Relaxed structures from a DFT study of gaseous SiCl3(NHMe); name: trichloro(methylamino)silane

They can include metastable forms and fragments. An ion may have rearranged or come apart. Learned potentials proposed many of the starting structures.

The neutral form of SiCl3(NHMe) (1 C, 3 Cl, 4 H, 1 N and 1 Si atoms, singlet), relaxed in ωB97X-D3(BJ):
10
pbc="F F F"
Si -0.234 0.798 1.031
Cl -1.821 -0.141 1.903
Cl -0.565 2.799 1.079
Cl 1.38 0.319 2.171
C 0.314 -1.006 -1.002
N 0.022 0.356 -0.569
H 0.815 -1.543 -0.194
H 0.992 -0.995 -1.859
H -0.59 -1.561 -1.27
H -0.314 0.974 -1.29

The cation of SiCl3(NHMe) (1 C, 3 Cl, 4 H, 1 N and 1 Si atoms, charge +1, doublet), relaxed in ωB97X-D3(BJ):
10
pbc="F F F"
Si -0.531 0.597 1.257
Cl -2.034 -0.697 1.387
Cl -1.054 2.507 1.391
Cl 1.072 0.089 2.316
C 0.529 -0.806 -1.053
N 0.035 0.404 -0.482
H 0.537 -1.614 -0.325
H 1.538 -0.623 -1.453
H -0.093 -1.064 -1.924
H 0.002 1.206 -1.115

The anion of SiCl3(NHMe) (1 C, 3 Cl, 4 H, 1 N and 1 Si atoms, charge -1, doublet), relaxed in ωB97X-D3(BJ):
10
pbc="F F F"
Si 0.119 0.717 1.313
Cl -1.333 -0.826 2.078
Cl -1.341 2.145 0.652
Cl 1.957 2.094 1.264
C -0.195 -0.911 -0.989
N 0.653 -0.164 -0.081
H -0.841 -1.583 -0.422
H 0.417 -1.521 -1.664
H -0.842 -0.265 -1.601
H 1.407 0.315 -0.55
